Relaxed structures from a DFT study of Zr(NMe2)4 adsorbed on amorphous Si3N4 with 4.3 NH2 and 4.3 NH per nm²

They can include metastable forms and reference structures, such as a clean host or a free molecule. Learned potentials proposed many of the starting structures, and made any amorphous part.

A slab (C8H52N50Si31Zr), relaxed in r2SCAN+rVV10 with the first 39 atoms held:
142
Lattice="10.7284 0 0 0.5929 10.8538 0 0 0 33" pbc="T T F"
H 2.188 4.547 5
H 5.754 2.33 5.18
H 10.494 4.261 5.169
H 3.997 7.335 5.398
H 6.981 8.052 5.417
H 3.483 2.948 5.589
H 6.258 10.457 5.727
H 5.228 4.859 5.786
Si 1.007 4.577 5.898
H 1.956 8.568 6.009
H 10.335 1.802 6.179
N 3.734 6.919 6.282
Si 5.192 1.868 6.478
N 3.711 2.662 6.536
N 8.811 6.255 6.483
H 2.967 10.382 6.474
N 5.474 0.144 6.553
H 8.732 0.884 6.606
H 11.187 8.916 6.608
N 0.959 6.191 6.706
Si 7.428 7.49 6.714
N 8.138 0.096 6.828
Si 4.791 5.75 6.882
Si 2.231 7.385 6.867
N 10.335 8.554 7.019
N 1.193 3.546 7.276
Si 10.277 6.88 7.401
N 3.258 10.443 7.433
Si 10.619 2.415 7.501
N 6.178 6.616 7.522
Si 6.697 0.455 7.707
N 6.376 2.136 7.84
Si 2.889 3.427 7.774
Si 9.291 9.658 7.783
Si 8.696 4.95 7.914
N 7.897 8.588 7.904
N 9.094 3.269 7.985
N 3.942 4.813 8.137
N 2.371 7.853 8.543
Si 2.208 0.775 8.618
N 0.484 1.088 8.585
Si 3.505 9.248 8.628
Si 7.553 2.988 8.764
N 9.803 5.958 8.777
N 3.057 2.23 9.017
N 7.287 4.709 8.952
N 5.03 8.671 9.023
Si 6.71 8.975 9.103
Si 6.453 6.226 9.222
N 7.009 10.672 9.289
N 9.575 10.448 9.393
N 3.317 10.524 9.82
Si 3.938 5.047 9.85
Si 10.511 0.113 9.953
Si 1.958 7.044 10.127
N 8.074 2.145 10.184
N 5.032 6.248 10.2
N 7.027 7.645 10.185
Si 7.714 0.406 10.264
N 2.326 5.302 10.318
Si 10.023 5.683 10.438
H 5.562 3.577 10.507
Si 4.766 7.902 10.616
Si 3.603 2.377 10.681
N 4.586 3.736 10.73
N 10.544 4.024 10.687
N 0.863 9.534 10.739
N 11.105 6.957 10.822
Si 9.525 2.668 11.14
N 3.071 7.963 11.137
N 10.502 1.242 11.307
Si 4.179 10.574 11.31
Si 1.421 4.216 11.378
N 4.522 1.131 11.471
N 8.692 5.864 11.487
N 2.178 2.654 11.616
Si 10.557 8.422 11.647
H 8.157 5.046 11.738
Si 7.905 7.378 11.687
N 5.187 9.219 11.704
H 6.163 9.502 11.722
N 7.239 0.257 11.919
Si 2.079 9.221 11.916
N 8.967 8.612 11.975
Si 1.244 1.332 12.275
H 8.191 10.198 12.289
N 2.815 10.715 12.372
Si 5.892 1.121 12.518
H 5.529 3.419 12.522
N 8.916 3.1 12.723
H 7.141 3.099 12.869
N 6.759 7.048 12.946
N 6.158 2.775 13.011
N 1.354 4.9 12.961
H 0.895 5.798 13.036
N 0.938 8.605 13.014
H 9.451 3.859 13.131
H 5.993 7.686 13.111
H 8.987 2.316 13.361
H 1.019 4.264 13.674
H 5.359 5.148 13.74
H 3.604 5.373 13.69
H 1.103 7.908 13.723
H 7.194 6.816 13.828
N 0.803 1.814 13.882
H 5.29 9.437 14.14
N 5.641 0.49 14.208
H 4.186 10.797 14.288
H 0.321 1.086 14.4
H 1.61 2.095 14.43
C 4.466 5.249 14.356
H 7.741 9.821 14.358
H 7.751 0.612 14.504
C 5.157 10.418 14.602
C 7.504 10.814 14.76
H 4.585 6.18 14.935
H 8.51 5.136 15.059
N 4.277 4.115 15.256
Zr 5.689 2.649 15.356
H 2.222 4.5 15.548
H 9.519 2.921 15.609
H 6.831 5.438 15.553
H 5.18 10.306 15.685
C 7.743 4.897 15.813
H 7.414 10.742 15.849
N 7.49 3.471 15.885
C 3.143 4.349 16.127
C 8.68 2.761 16.304
H 3.095 1.233 16.436
H 8.502 1.685 16.371
H 3.293 5.261 16.725
H 2.995 3.522 16.817
H 8.098 5.287 16.778
N 5.046 1.695 17.091
C 3.729 1.142 17.323
H 9.014 3.097 17.297
H 3.763 0.075 17.594
H 6.851 1.977 18.134
H 3.222 1.66 18.151
C 5.871 1.518 18.27
H 6.019 0.453 18.511
H 5.409 1.983 19.154

A slab (C8H52N50Si31Zr), relaxed in r2SCAN+rVV10 with the first 39 atoms held:
142
Lattice="10.7284 0 0 0.5929 10.8538 0 0 0 33" pbc="T T F"
H 2.188 4.547 5
H 5.754 2.33 5.18
H 10.494 4.261 5.169
H 3.997 7.335 5.398
H 6.981 8.052 5.417
H 3.483 2.948 5.589
H 6.258 10.457 5.727
H 5.228 4.859 5.786
Si 1.007 4.577 5.898
H 1.956 8.568 6.009
H 10.335 1.802 6.179
N 3.734 6.919 6.282
Si 5.192 1.868 6.478
N 3.711 2.662 6.536
N 8.811 6.255 6.483
H 2.967 10.382 6.474
N 5.474 0.144 6.553
H 8.732 0.884 6.606
H 11.187 8.916 6.608
N 0.959 6.191 6.706
Si 7.428 7.49 6.714
N 8.138 0.096 6.828
Si 4.791 5.75 6.882
Si 2.231 7.385 6.867
N 10.335 8.554 7.019
N 1.193 3.546 7.276
Si 10.277 6.88 7.401
N 3.258 10.443 7.433
Si 10.619 2.415 7.501
N 6.178 6.616 7.522
Si 6.697 0.455 7.707
N 6.376 2.136 7.84
Si 2.889 3.427 7.774
Si 9.291 9.658 7.783
Si 8.696 4.95 7.914
N 7.897 8.588 7.904
N 9.094 3.269 7.985
N 3.942 4.813 8.137
N 2.371 7.853 8.543
Si 2.262 0.795 8.616
N 0.54 1.14 8.564
Si 3.484 9.261 8.628
Si 7.495 3.029 8.84
N 9.802 5.96 8.788
N 7.274 4.741 8.893
N 3.078 2.262 8.999
N 4.978 8.622 8.986
Si 6.636 8.919 9.035
Si 6.424 6.201 9.216
N 7.101 10.531 9.344
N 9.644 10.524 9.313
Si 3.916 5.097 9.822
N 3.426 10.559 9.807
Si 10.523 0.27 9.899
Si 1.964 7.068 10.098
N 7.027 7.595 10.099
N 5.012 6.281 10.248
N 2.292 5.345 10.267
N 7.784 2.461 10.463
Si 10.039 5.743 10.452
Si 8.425 10.336 10.509
Si 3.651 2.447 10.625
N 4.632 3.792 10.601
Si 4.705 7.945 10.605
N 0.965 9.684 10.61
N 10.53 4.113 10.834
N 11.112 7.054 10.758
N 3.035 7.996 11.132
N 4.738 1.269 11.246
N 10.475 1.356 11.273
Si 9.431 2.777 11.28
Si 4.375 10.706 11.264
Si 1.468 4.264 11.399
Si 10.639 8.575 11.418
N 8.964 8.862 11.365
Si 6.447 1.772 11.549
H 5.072 4.043 11.478
N 8.73 6.029 11.515
Si 7.918 7.512 11.542
N 2.221 2.694 11.585
N 5.244 9.276 11.586
Si 2.146 9.366 11.835
N 7.378 0.382 11.897
Si 1.264 1.398 12.227
H 8.578 5.328 12.232
N 2.939 10.833 12.316
H 5.872 9.132 12.37
H 7.881 10.68 12.736
N 6.199 2.82 12.878
N 8.996 3.214 12.908
N 0.863 8.811 12.873
N 1.619 4.979 12.958
N 7.011 7.666 12.998
H 1.299 5.931 13.073
H 6.862 3.519 13.171
H 6.258 7.012 13.173
H 5.308 2.852 13.346
H 8.525 2.478 13.423
H 9.839 3.44 13.428
H 0.96 8.152 13.632
H 3.646 7.295 13.702
N 0.778 1.826 13.836
H 1.368 4.406 13.751
H 7.512 7.806 13.876
H 5.151 5.419 14.125
H 10.723 1.278 14.173
H 9.306 9.195 14.323
H 5.882 9.869 14.365
H 1.532 1.723 14.505
H 3.932 0.093 14.662
C 3.633 7.498 14.783
H 5.603 0.681 14.868
H 9.31 6.697 14.875
H 3.473 8.571 14.926
C 5.526 10.675 15.028
C 5.116 5.667 15.2
H 2.759 6.966 15.194
C 8.923 9.34 15.347
N 4.86 7.072 15.428
H 8.321 10.254 15.356
H 4.328 5.032 15.636
H 6.07 5.362 15.645
N 8.143 8.21 15.815
C 8.943 7.003 15.871
H 9.803 9.517 15.985
H 8.362 6.167 16.274
N 5.519 10.229 16.409
H 9.826 7.131 16.517
Zr 6.156 8.292 16.474
H 3.435 0.701 17.096
C 4.465 0.386 17.326
H 5.095 1.288 17.289
H 4.479 0.003 18.348
H 4.485 6.29 18.282
N 6.131 7.576 18.398
H 7.844 8.719 18.826
C 5.251 6.597 18.996
H 5.8 5.698 19.317
C 7.175 7.999 19.31
H 7.793 7.152 19.646
H 4.744 6.998 19.886
H 6.762 8.48 20.208
